Relaxed structures from a DFT study of the reaction SiH3CH3(g) → SiH2CH3* + H* (dissociative adsorption) at the two atoms of the upper terrace's last dimer (bare Si and bare Si) on otherwise H-covered Si(001)-2×1 with rebonded SB steps

They can include metastable forms and reference structures, such as a clean host or a free molecule. Learned potentials proposed many of the starting structures, and made any amorphous part.

A slab (CH96Si205), relaxed in r2SCAN+rVV10 with the first 128 atoms held:
302
Lattice="15.3748 0 0 0 30.7495 0 0 0 25" pbc="T T F"
H 1.922 0.789 6
H 5.766 0.789 6
H 9.609 0.789 6
H 13.453 0.789 6
H 1.922 3.055 6
H 5.766 3.055 6
H 9.609 3.055 6
H 13.453 3.055 6
H 1.922 4.633 6
H 5.766 4.633 6
H 9.609 4.633 6
H 13.453 4.633 6
H 1.922 6.899 6
H 5.766 6.899 6
H 9.609 6.899 6
H 13.453 6.899 6
H 1.922 8.476 6
H 5.766 8.476 6
H 9.609 8.476 6
H 13.453 8.476 6
H 1.922 10.742 6
H 5.766 10.742 6
H 9.609 10.742 6
H 13.453 10.742 6
H 1.922 12.32 6
H 5.766 12.32 6
H 9.609 12.32 6
H 13.453 12.32 6
H 1.922 14.586 6
H 5.766 14.586 6
H 9.609 14.586 6
H 13.453 14.586 6
H 1.922 16.164 6
H 5.766 16.164 6
H 9.609 16.164 6
H 13.453 16.164 6
H 1.922 18.43 6
H 5.766 18.43 6
H 9.609 18.43 6
H 13.453 18.43 6
H 1.922 20.007 6
H 5.766 20.007 6
H 9.609 20.007 6
H 13.453 20.007 6
H 1.922 22.273 6
H 5.766 22.273 6
H 9.609 22.273 6
H 13.453 22.273 6
H 1.922 23.851 6
H 5.766 23.851 6
H 9.609 23.851 6
H 13.453 23.851 6
H 1.922 26.117 6
H 5.766 26.117 6
H 9.609 26.117 6
H 13.453 26.117 6
H 1.922 27.695 6
H 5.766 27.695 6
H 9.609 27.695 6
H 13.453 27.695 6
H 1.922 29.961 6
H 5.766 29.961 6
H 9.609 29.961 6
H 13.453 29.961 6
Si 1.922 1.922 6.968
Si 5.766 1.922 6.968
Si 9.609 1.922 6.968
Si 13.453 1.922 6.968
Si 1.922 5.766 6.968
Si 5.766 5.766 6.968
Si 9.609 5.766 6.968
Si 13.453 5.766 6.968
Si 1.922 9.609 6.968
Si 5.766 9.609 6.968
Si 9.609 9.609 6.968
Si 13.453 9.609 6.968
Si 1.922 13.453 6.968
Si 5.766 13.453 6.968
Si 9.609 13.453 6.968
Si 13.453 13.453 6.968
Si 1.922 17.297 6.968
Si 5.766 17.297 6.968
Si 9.609 17.297 6.968
Si 13.453 17.297 6.968
Si 1.922 21.14 6.968
Si 5.766 21.14 6.968
Si 9.609 21.14 6.968
Si 13.453 21.14 6.968
Si 1.922 24.984 6.968
Si 5.766 24.984 6.968
Si 9.609 24.984 6.968
Si 13.453 24.984 6.968
Si 1.922 28.828 6.968
Si 5.766 28.828 6.968
Si 9.609 28.828 6.968
Si 13.453 28.828 6.968
Si 0 1.922 8.327
Si 3.844 1.922 8.327
Si 7.687 1.922 8.327
Si 11.531 1.922 8.327
Si 0 5.766 8.327
Si 3.844 5.766 8.327
Si 7.687 5.766 8.327
Si 11.531 5.766 8.327
Si 0 9.609 8.327
Si 3.844 9.609 8.327
Si 7.687 9.609 8.327
Si 11.531 9.609 8.327
Si 0 13.453 8.327
Si 3.844 13.453 8.327
Si 7.687 13.453 8.327
Si 11.531 13.453 8.327
Si 0 17.297 8.327
Si 3.844 17.297 8.327
Si 7.687 17.297 8.327
Si 11.531 17.297 8.327
Si 0 21.14 8.327
Si 3.844 21.14 8.327
Si 7.687 21.14 8.327
Si 11.531 21.14 8.327
Si 0 24.984 8.327
Si 3.844 24.984 8.327
Si 7.687 24.984 8.327
Si 11.531 24.984 8.327
Si 0 28.828 8.327
Si 3.844 28.828 8.327
Si 7.687 28.828 8.327
Si 11.531 28.828 8.327
Si 0 3.844 9.63
Si 3.844 3.844 9.63
Si 7.688 3.844 9.63
Si 11.531 3.844 9.63
Si 3.859 11.526 9.616
Si 7.659 11.524 9.612
Si 11.541 11.527 9.618
Si 15.348 11.526 9.616
Si 3.864 26.91 9.616
Si 7.668 26.911 9.616
Si 11.551 26.911 9.615
Si 15.356 26.911 9.615
Si 3.872 15.38 9.671
Si 7.671 15.379 9.672
Si 11.56 15.38 9.668
Si 15.35 15.381 9.668
Si 3.875 19.219 9.71
Si 7.654 19.22 9.709
Si 11.564 19.221 9.708
Si 15.339 19.218 9.713
Si 3.87 23.056 9.67
Si 7.664 23.056 9.669
Si 11.557 23.057 9.668
Si 15.351 23.057 9.668
Si 3.844 7.717 9.792
Si 7.689 7.718 9.795
Si 11.536 7.717 9.793
Si 15.371 7.718 9.795
Si 3.846 30.719 9.794
Si 7.686 30.719 9.794
Si 11.533 30.719 9.794
Si 15.373 30.719 9.794
Si 1.922 3.843 10.944
Si 5.766 3.842 10.944
Si 9.61 3.843 10.944
Si 13.453 3.843 10.945
Si 1.916 11.496 10.868
Si 9.593 11.494 10.867
Si 1.922 26.94 10.869
Si 9.61 26.942 10.869
Si 5.761 11.579 10.959
Si 13.445 11.579 10.959
Si 1.923 15.382 10.952
Si 9.619 15.383 10.96
Si 1.921 19.218 11.006
Si 9.61 19.23 11
Si 1.923 23.056 10.953
Si 9.611 23.06 10.953
Si 5.766 26.857 10.958
Si 13.454 26.858 10.957
Si 5.772 15.426 11.075
Si 13.455 15.43 11.073
Si 5.767 23.008 11.074
Si 13.454 23.01 11.072
Si 1.921 7.756 11.233
Si 5.764 7.772 11.239
Si 9.616 7.756 11.233
Si 13.453 7.779 11.247
Si 5.765 19.221 11.173
Si 13.449 19.216 11.177
Si 1.922 30.679 11.234
Si 5.766 30.659 11.245
Si 9.61 30.68 11.234
Si 13.453 30.659 11.245
Si 1.912 13.394 12.158
Si 9.629 13.393 12.17
Si 1.923 25.043 12.161
Si 9.611 25.046 12.16
Si 5.762 13.469 12.345
Si 13.438 13.471 12.336
Si 1.92 17.269 12.305
Si 9.637 17.281 12.298
Si 1.923 21.167 12.304
Si 9.613 21.173 12.304
Si 5.768 24.967 12.339
Si 13.454 24.967 12.337
Si 1.922 2.009 12.428
Si 5.766 2.003 12.426
Si 9.61 2.009 12.428
Si 13.453 2.003 12.426
Si 1.922 5.677 12.428
Si 5.766 5.682 12.426
Si 9.612 5.677 12.428
Si 13.453 5.684 12.426
Si 1.918 9.848 12.525
Si 9.633 9.845 12.521
Si 1.922 28.588 12.525
Si 9.611 28.59 12.525
Si 5.762 9.87 12.553
Si 13.447 9.881 12.563
Si 5.764 17.273 12.555
Si 13.437 17.271 12.561
Si 5.769 21.164 12.56
Si 13.452 21.166 12.554
Si 5.766 28.558 12.559
Si 13.454 28.558 12.559
Si -0.001 2.638 13.641
Si 3.846 2.637 13.641
Si 7.687 2.638 13.641
Si 11.533 2.637 13.642
Si 3.845 5.048 13.641
Si 7.687 5.049 13.64
Si 11.534 5.048 13.642
Si 15.373 5.049 13.641
Si 0.05 13.133 13.56
Si 3.771 13.13 13.565
Si 7.749 13.082 13.56
Si 11.466 13.179 13.595
Si 0.063 25.303 13.566
Si 3.783 25.303 13.567
Si 7.752 25.308 13.567
Si 11.47 25.304 13.567
Si 0.02 10.635 13.735
Si 3.818 10.63 13.735
Si 7.721 10.591 13.721
Si 11.518 10.668 13.745
Si 0.024 27.802 13.736
Si 3.821 27.802 13.736
Si 7.712 27.805 13.735
Si 11.508 27.803 13.736
Si 11.411 17.123 13.826
Si 0.106 17.184 13.797
Si 3.726 17.182 13.808
Si 7.814 17.229 13.783
Si 0.115 21.256 13.802
Si 3.729 21.256 13.804
Si 7.81 21.266 13.806
Si 11.419 21.253 13.806
Si 8.668 15.077 14.585
Si 0.688 15.068 14.889
Si 3.102 15.067 14.89
Si 0.711 23.369 14.9
Si 3.132 23.37 14.901
Si 8.404 23.377 14.901
Si 10.824 23.369 14.9
H 0 2.112 15.039
H 3.845 2.112 15.039
H 7.687 2.113 15.039
H 11.532 2.111 15.039
H 0 5.575 15.039
H 3.845 5.575 15.039
H 7.687 5.576 15.038
H 11.532 5.574 15.039
Si 0.71 19.217 14.979
Si 3.125 19.22 14.982
Si 8.43 19.239 14.983
Si 10.844 19.202 14.973
H 0.04 10.147 15.145
H 3.806 10.144 15.147
H 7.728 10.129 15.142
H 11.489 10.143 15.144
Si 10.955 15.063 15.109
H 0.04 28.293 15.146
H 3.805 28.293 15.146
H 7.728 28.297 15.145
H 11.493 28.295 15.145
H 5.72 13.135 16.06
H 0.218 15.067 16.307
H 3.555 15.059 16.315
H 8.065 15.094 16.313
H 0.228 23.369 16.313
H 3.616 23.369 16.314
H 7.918 23.375 16.314
H 11.309 23.373 16.313
H 0.218 19.217 16.39
H 3.62 19.216 16.393
H 7.918 19.21 16.387
H 11.319 19.223 16.39
H 5.922 16.149 16.52
C 6.043 13.387 17.071
Si 6.759 15.094 17.133
H 6.778 12.649 17.396
H 5.172 13.319 17.728
H 7.226 15.494 18.481

A slab (CH96Si205), relaxed in r2SCAN+rVV10 with the first 128 atoms held:
302
Lattice="15.3748 0 0 0 30.7495 0 0 0 25" pbc="T T F"
H 1.922 0.789 6
H 5.766 0.789 6
H 9.609 0.789 6
H 13.453 0.789 6
H 1.922 3.055 6
H 5.766 3.055 6
H 9.609 3.055 6
H 13.453 3.055 6
H 1.922 4.633 6
H 5.766 4.633 6
H 9.609 4.633 6
H 13.453 4.633 6
H 1.922 6.899 6
H 5.766 6.899 6
H 9.609 6.899 6
H 13.453 6.899 6
H 1.922 8.476 6
H 5.766 8.476 6
H 9.609 8.476 6
H 13.453 8.476 6
H 1.922 10.742 6
H 5.766 10.742 6
H 9.609 10.742 6
H 13.453 10.742 6
H 1.922 12.32 6
H 5.766 12.32 6
H 9.609 12.32 6
H 13.453 12.32 6
H 1.922 14.586 6
H 5.766 14.586 6
H 9.609 14.586 6
H 13.453 14.586 6
H 1.922 16.164 6
H 5.766 16.164 6
H 9.609 16.164 6
H 13.453 16.164 6
H 1.922 18.43 6
H 5.766 18.43 6
H 9.609 18.43 6
H 13.453 18.43 6
H 1.922 20.007 6
H 5.766 20.007 6
H 9.609 20.007 6
H 13.453 20.007 6
H 1.922 22.273 6
H 5.766 22.273 6
H 9.609 22.273 6
H 13.453 22.273 6
H 1.922 23.851 6
H 5.766 23.851 6
H 9.609 23.851 6
H 13.453 23.851 6
H 1.922 26.117 6
H 5.766 26.117 6
H 9.609 26.117 6
H 13.453 26.117 6
H 1.922 27.695 6
H 5.766 27.695 6
H 9.609 27.695 6
H 13.453 27.695 6
H 1.922 29.961 6
H 5.766 29.961 6
H 9.609 29.961 6
H 13.453 29.961 6
Si 1.922 1.922 6.968
Si 5.766 1.922 6.968
Si 9.609 1.922 6.968
Si 13.453 1.922 6.968
Si 1.922 5.766 6.968
Si 5.766 5.766 6.968
Si 9.609 5.766 6.968
Si 13.453 5.766 6.968
Si 1.922 9.609 6.968
Si 5.766 9.609 6.968
Si 9.609 9.609 6.968
Si 13.453 9.609 6.968
Si 1.922 13.453 6.968
Si 5.766 13.453 6.968
Si 9.609 13.453 6.968
Si 13.453 13.453 6.968
Si 1.922 17.297 6.968
Si 5.766 17.297 6.968
Si 9.609 17.297 6.968
Si 13.453 17.297 6.968
Si 1.922 21.14 6.968
Si 5.766 21.14 6.968
Si 9.609 21.14 6.968
Si 13.453 21.14 6.968
Si 1.922 24.984 6.968
Si 5.766 24.984 6.968
Si 9.609 24.984 6.968
Si 13.453 24.984 6.968
Si 1.922 28.828 6.968
Si 5.766 28.828 6.968
Si 9.609 28.828 6.968
Si 13.453 28.828 6.968
Si 0 1.922 8.327
Si 3.844 1.922 8.327
Si 7.687 1.922 8.327
Si 11.531 1.922 8.327
Si 0 5.766 8.327
Si 3.844 5.766 8.327
Si 7.687 5.766 8.327
Si 11.531 5.766 8.327
Si 0 9.609 8.327
Si 3.844 9.609 8.327
Si 7.687 9.609 8.327
Si 11.531 9.609 8.327
Si 0 13.453 8.327
Si 3.844 13.453 8.327
Si 7.687 13.453 8.327
Si 11.531 13.453 8.327
Si 0 17.297 8.327
Si 3.844 17.297 8.327
Si 7.687 17.297 8.327
Si 11.531 17.297 8.327
Si 0 21.14 8.327
Si 3.844 21.14 8.327
Si 7.687 21.14 8.327
Si 11.531 21.14 8.327
Si 0 24.984 8.327
Si 3.844 24.984 8.327
Si 7.687 24.984 8.327
Si 11.531 24.984 8.327
Si 0 28.828 8.327
Si 3.844 28.828 8.327
Si 7.687 28.828 8.327
Si 11.531 28.828 8.327
Si 0 3.844 9.63
Si 3.844 3.844 9.63
Si 7.687 3.844 9.63
Si 11.53 3.844 9.63
Si 3.87 11.526 9.616
Si 7.675 11.527 9.618
Si 11.558 11.524 9.612
Si 15.36 11.526 9.616
Si 3.863 26.911 9.615
Si 7.667 26.911 9.615
Si 11.55 26.911 9.616
Si 15.355 26.911 9.616
Si 3.869 15.381 9.669
Si 7.659 15.38 9.671
Si 11.547 15.379 9.672
Si 15.348 15.38 9.67
Si 3.88 19.217 9.713
Si 7.653 19.22 9.71
Si 11.564 19.219 9.709
Si 15.344 19.219 9.709
Si 3.868 23.057 9.669
Si 7.66 23.057 9.667
Si 11.555 23.057 9.668
Si 15.35 23.057 9.668
Si 0 7.717 9.792
Si 3.847 7.718 9.795
Si 7.682 7.717 9.793
Si 11.53 7.718 9.795
Si 3.845 30.719 9.794
Si 7.685 30.719 9.794
Si 11.533 30.719 9.794
Si 15.373 30.719 9.794
Si 1.922 3.843 10.944
Si 5.765 3.844 10.945
Si 9.608 3.843 10.944
Si 13.453 3.843 10.944
Si 1.927 11.496 10.868
Si 9.623 11.493 10.866
Si 1.921 26.94 10.869
Si 9.608 26.943 10.869
Si 5.772 11.581 10.962
Si 13.457 11.577 10.956
Si 1.921 15.38 10.953
Si 9.602 15.382 10.963
Si 1.923 19.218 11.006
Si 9.608 19.227 11.001
Si 1.921 23.056 10.953
Si 9.606 23.062 10.95
Si 5.765 26.857 10.957
Si 13.452 26.858 10.957
Si 5.764 15.429 11.077
Si 13.447 15.426 11.073
Si 5.764 23.009 11.073
Si 13.453 23.011 11.071
Si 1.923 7.757 11.233
Si 5.765 7.78 11.248
Si 9.603 7.756 11.233
Si 13.454 7.772 11.239
Si 5.769 19.213 11.181
Si 13.455 19.222 11.169
Si 1.922 30.679 11.234
Si 5.765 30.659 11.245
Si 9.609 30.68 11.234
Si 13.453 30.66 11.244
Si 1.928 13.392 12.16
Si 9.591 13.39 12.171
Si 1.921 25.043 12.161
Si 9.607 25.046 12.16
Si 5.78 13.471 12.341
Si 13.459 13.468 12.339
Si 1.925 17.268 12.305
Si 9.58 17.279 12.304
Si 1.922 21.167 12.304
Si 9.602 21.175 12.299
Si 5.765 24.967 12.337
Si 13.451 24.968 12.338
Si 1.922 2.009 12.428
Si 5.765 2.003 12.426
Si 9.608 2.01 12.428
Si 13.453 2.003 12.426
Si 1.922 5.677 12.428
Si 5.765 5.685 12.426
Si 9.607 5.677 12.428
Si 13.453 5.682 12.426
Si 1.925 9.848 12.524
Si 9.585 9.845 12.521
Si 13.457 17.275 12.55
Si 1.921 28.588 12.525
Si 9.608 28.59 12.525
Si 5.77 9.882 12.564
Si 13.457 9.87 12.552
Si 5.783 17.268 12.568
Si 5.766 21.164 12.555
Si 13.452 21.166 12.554
Si 5.765 28.558 12.559
Si 13.453 28.559 12.559
Si 3.845 2.638 13.641
Si 7.685 2.637 13.642
Si 11.532 2.638 13.641
Si 15.373 2.638 13.641
Si -0.002 5.049 13.641
Si 3.845 5.049 13.641
Si 7.685 5.048 13.642
Si 11.531 5.049 13.64
Si 0.068 13.127 13.566
Si 3.79 13.134 13.563
Si 11.477 13.078 13.556
Si 7.753 13.179 13.599
Si 0.061 25.304 13.567
Si 3.781 25.303 13.567
Si 7.748 25.304 13.567
Si 11.467 25.308 13.566
Si 0.025 10.629 13.734
Si 3.822 10.635 13.736
Si 11.498 10.588 13.721
Si 7.701 10.668 13.746
Si 0.023 27.803 13.736
Si 3.819 27.802 13.736
Si 7.71 27.803 13.736
Si 11.506 27.806 13.735
Si 7.811 17.115 13.837
Si 0.116 17.18 13.805
Si 3.735 17.18 13.802
Si 11.411 17.23 13.782
Si 0.114 21.257 13.803
Si 3.729 21.256 13.803
Si 7.801 21.252 13.806
Si 11.41 21.273 13.792
Si 10.57 15.07 14.598
Si 0.721 15.062 14.893
Si 3.14 15.066 14.897
Si 0.711 23.37 14.9
Si 3.132 23.369 14.9
Si 8.395 23.369 14.899
Si 10.815 23.378 14.898
H -0.001 2.112 15.039
H 3.844 2.112 15.039
H 7.686 2.11 15.039
H 11.531 2.113 15.039
H 3.844 5.574 15.039
H 7.686 5.573 15.04
H 11.531 5.575 15.038
H 15.373 5.575 15.039
Si 0.717 19.219 14.979
Si 3.132 19.216 14.979
Si 8.38 19.201 14.974
Si 10.793 19.253 14.97
H 0.038 10.139 15.144
H 3.802 10.146 15.146
H 7.73 10.141 15.144
H 11.49 10.125 15.14
Si 8.272 15.054 15.12
H 0.039 28.293 15.146
H 3.804 28.293 15.146
H 7.726 28.295 15.145
H 11.491 28.296 15.145
H 11.394 14.984 16.23
H 0.247 15.053 16.311
H 3.612 15.067 16.314
H 0.227 23.368 16.314
H 3.615 23.369 16.314
H 7.913 23.372 16.313
H 11.304 23.37 16.31
H 0.222 19.217 16.391
H 3.62 19.218 16.391
H 7.917 19.226 16.395
H 11.315 19.249 16.372
H 13.309 17.248 16.571
H 10.293 16.901 17.228
Si 11.401 15.95 17.443
C 13.076 16.741 17.509
H 13.856 16.005 17.707
H 13.097 17.489 18.305
H 11.114 15.043 18.579

A slab (CH96Si205), relaxed in r2SCAN+rVV10 with the first 128 atoms held:
302
Lattice="15.3748 0 0 0 30.7495 0 0 0 25" pbc="T T F"
H 1.922 0.789 6
H 5.766 0.789 6
H 9.609 0.789 6
H 13.453 0.789 6
H 1.922 3.055 6
H 5.766 3.055 6
H 9.609 3.055 6
H 13.453 3.055 6
H 1.922 4.633 6
H 5.766 4.633 6
H 9.609 4.633 6
H 13.453 4.633 6
H 1.922 6.899 6
H 5.766 6.899 6
H 9.609 6.899 6
H 13.453 6.899 6
H 1.922 8.476 6
H 5.766 8.476 6
H 9.609 8.476 6
H 13.453 8.476 6
H 1.922 10.742 6
H 5.766 10.742 6
H 9.609 10.742 6
H 13.453 10.742 6
H 1.922 12.32 6
H 5.766 12.32 6
H 9.609 12.32 6
H 13.453 12.32 6
H 1.922 14.586 6
H 5.766 14.586 6
H 9.609 14.586 6
H 13.453 14.586 6
H 1.922 16.164 6
H 5.766 16.164 6
H 9.609 16.164 6
H 13.453 16.164 6
H 1.922 18.43 6
H 5.766 18.43 6
H 9.609 18.43 6
H 13.453 18.43 6
H 1.922 20.007 6
H 5.766 20.007 6
H 9.609 20.007 6
H 13.453 20.007 6
H 1.922 22.273 6
H 5.766 22.273 6
H 9.609 22.273 6
H 13.453 22.273 6
H 1.922 23.851 6
H 5.766 23.851 6
H 9.609 23.851 6
H 13.453 23.851 6
H 1.922 26.117 6
H 5.766 26.117 6
H 9.609 26.117 6
H 13.453 26.117 6
H 1.922 27.695 6
H 5.766 27.695 6
H 9.609 27.695 6
H 13.453 27.695 6
H 1.922 29.961 6
H 5.766 29.961 6
H 9.609 29.961 6
H 13.453 29.961 6
Si 1.922 1.922 6.968
Si 5.766 1.922 6.968
Si 9.609 1.922 6.968
Si 13.453 1.922 6.968
Si 1.922 5.766 6.968
Si 5.766 5.766 6.968
Si 9.609 5.766 6.968
Si 13.453 5.766 6.968
Si 1.922 9.609 6.968
Si 5.766 9.609 6.968
Si 9.609 9.609 6.968
Si 13.453 9.609 6.968
Si 1.922 13.453 6.968
Si 5.766 13.453 6.968
Si 9.609 13.453 6.968
Si 13.453 13.453 6.968
Si 1.922 17.297 6.968
Si 5.766 17.297 6.968
Si 9.609 17.297 6.968
Si 13.453 17.297 6.968
Si 1.922 21.14 6.968
Si 5.766 21.14 6.968
Si 9.609 21.14 6.968
Si 13.453 21.14 6.968
Si 1.922 24.984 6.968
Si 5.766 24.984 6.968
Si 9.609 24.984 6.968
Si 13.453 24.984 6.968
Si 1.922 28.828 6.968
Si 5.766 28.828 6.968
Si 9.609 28.828 6.968
Si 13.453 28.828 6.968
Si 0 1.922 8.327
Si 3.844 1.922 8.327
Si 7.687 1.922 8.327
Si 11.531 1.922 8.327
Si 0 5.766 8.327
Si 3.844 5.766 8.327
Si 7.687 5.766 8.327
Si 11.531 5.766 8.327
Si 0 9.609 8.327
Si 3.844 9.609 8.327
Si 7.687 9.609 8.327
Si 11.531 9.609 8.327
Si 0 13.453 8.327
Si 3.844 13.453 8.327
Si 7.687 13.453 8.327
Si 11.531 13.453 8.327
Si 0 17.297 8.327
Si 3.844 17.297 8.327
Si 7.687 17.297 8.327
Si 11.531 17.297 8.327
Si 0 21.14 8.327
Si 3.844 21.14 8.327
Si 7.687 21.14 8.327
Si 11.531 21.14 8.327
Si 0 24.984 8.327
Si 3.844 24.984 8.327
Si 7.687 24.984 8.327
Si 11.531 24.984 8.327
Si 0 28.828 8.327
Si 3.844 28.828 8.327
Si 7.687 28.828 8.327
Si 11.531 28.828 8.327
Si 0 3.844 9.63
Si 3.844 3.844 9.63
Si 7.688 3.844 9.63
Si 11.531 3.844 9.63
Si 3.858 11.526 9.616
Si 7.66 11.524 9.612
Si 11.543 11.528 9.619
Si 15.348 11.526 9.616
Si 3.864 26.911 9.616
Si 7.669 26.911 9.616
Si 11.551 26.911 9.615
Si 15.356 26.911 9.615
Si 3.87 15.38 9.67
Si 7.671 15.379 9.672
Si 11.559 15.381 9.67
Si 15.349 15.381 9.669
Si 3.874 19.219 9.709
Si 7.654 19.22 9.709
Si 11.565 19.22 9.71
Si 15.338 19.217 9.713
Si 3.869 23.057 9.669
Si 7.664 23.057 9.668
Si 11.558 23.057 9.667
Si 15.351 23.056 9.669
Si 3.844 7.717 9.792
Si 7.689 7.718 9.795
Si 11.536 7.717 9.793
Si 15.371 7.718 9.795
Si 3.846 30.719 9.794
Si 7.686 30.719 9.794
Si 11.533 30.719 9.794
Si 15.373 30.719 9.794
Si 1.922 3.843 10.944
Si 5.766 3.842 10.944
Si 9.61 3.843 10.944
Si 13.453 3.844 10.945
Si 1.916 11.496 10.867
Si 9.594 11.494 10.867
Si 1.922 26.94 10.869
Si 9.61 26.942 10.869
Si 5.762 11.577 10.956
Si 13.446 11.581 10.961
Si 1.922 15.38 10.953
Si 9.617 15.382 10.962
Si 1.92 19.217 11.006
Si 9.61 19.227 11.001
Si 1.922 23.056 10.953
Si 9.612 23.061 10.95
Si 5.766 26.858 10.957
Si 13.454 26.857 10.958
Si 5.771 15.426 11.073
Si 13.455 15.429 11.077
Si 5.766 23.011 11.072
Si 13.454 23.009 11.073
Si 1.921 7.757 11.233
Si 5.764 7.772 11.238
Si 9.616 7.757 11.233
Si 13.453 7.78 11.247
Si 5.764 19.222 11.169
Si 13.449 19.213 11.181
Si 1.922 30.679 11.234
Si 5.766 30.659 11.244
Si 9.61 30.68 11.234
Si 13.453 30.659 11.245
Si 1.915 13.392 12.16
Si 9.629 13.391 12.172
Si 1.923 25.043 12.161
Si 9.611 25.046 12.16
Si 5.76 13.468 12.34
Si 13.438 13.471 12.341
Si 1.918 17.268 12.305
Si 9.64 17.28 12.303
Si 1.922 21.167 12.304
Si 9.617 21.174 12.299
Si 5.767 24.967 12.338
Si 13.454 24.967 12.337
Si 1.922 2.009 12.428
Si 5.766 2.003 12.426
Si 9.61 2.01 12.428
Si 13.453 2.003 12.426
Si 1.922 5.677 12.428
Si 5.766 5.682 12.425
Si 9.611 5.677 12.427
Si 13.453 5.685 12.425
Si 1.918 9.847 12.524
Si 9.633 9.845 12.522
Si 5.761 17.275 12.549
Si 1.922 28.588 12.525
Si 9.611 28.59 12.525
Si 5.762 9.869 12.551
Si 13.447 9.882 12.564
Si 13.435 17.268 12.568
Si 5.767 21.166 12.554
Si 13.452 21.164 12.555
Si 5.766 28.559 12.559
Si 13.454 28.558 12.559
Si -0.001 2.638 13.641
Si 3.845 2.638 13.641
Si 7.687 2.639 13.641
Si 11.533 2.637 13.642
Si 3.845 5.049 13.641
Si 7.687 5.05 13.64
Si 11.534 5.048 13.642
Si 15.373 5.049 13.641
Si 0.053 13.133 13.563
Si 3.775 13.126 13.565
Si 7.743 13.077 13.555
Si 11.465 13.179 13.601
Si 0.063 25.303 13.567
Si 3.782 25.304 13.567
Si 7.752 25.308 13.566
Si 11.47 25.304 13.567
Si 0.021 10.635 13.735
Si 3.819 10.628 13.733
Si 7.72 10.589 13.721
Si 11.517 10.669 13.746
Si 0.024 27.802 13.736
Si 3.821 27.802 13.736
Si 7.712 27.805 13.735
Si 11.508 27.803 13.736
Si 11.407 17.114 13.838
Si 0.108 17.18 13.802
Si 3.727 17.179 13.805
Si 7.808 17.229 13.78
Si 0.115 21.256 13.803
Si 3.73 21.257 13.803
Si 7.808 21.272 13.793
Si 11.418 21.252 13.806
Si 8.65 15.068 14.599
Si 0.702 15.066 14.896
Si 3.121 15.061 14.891
Si 0.712 23.369 14.9
Si 3.132 23.37 14.9
Si 8.403 23.378 14.898
Si 10.823 23.369 14.899
H 0 2.112 15.039
H 3.845 2.112 15.039
H 7.687 2.113 15.039
H 11.532 2.11 15.039
H 0 5.575 15.039
H 3.845 5.575 15.039
H 7.687 5.576 15.038
H 11.532 5.574 15.04
Si 0.711 19.216 14.979
Si 3.127 19.219 14.979
Si 10.84 19.2 14.974
Si 8.426 19.25 14.97
H 0.042 10.145 15.145
H 3.806 10.138 15.144
H 7.727 10.125 15.14
H 11.489 10.141 15.143
Si 10.948 15.052 15.132
H 0.04 28.293 15.146
H 3.805 28.293 15.146
H 7.728 28.296 15.145
H 11.493 28.295 15.145
H 7.807 14.986 16.215
H 0.231 15.066 16.314
H 3.595 15.051 16.31
H 0.229 23.369 16.314
H 3.617 23.368 16.313
H 7.915 23.37 16.31
H 11.305 23.372 16.314
H 0.224 19.218 16.392
H 3.623 19.216 16.39
H 7.905 19.248 16.372
H 11.301 19.226 16.396
H 5.911 17.263 16.523
H 8.916 16.887 17.243
Si 7.791 15.95 17.431
C 6.124 16.76 17.469
H 5.334 16.034 17.658
H 6.097 17.515 18.259
H 8.047 15.028 18.562
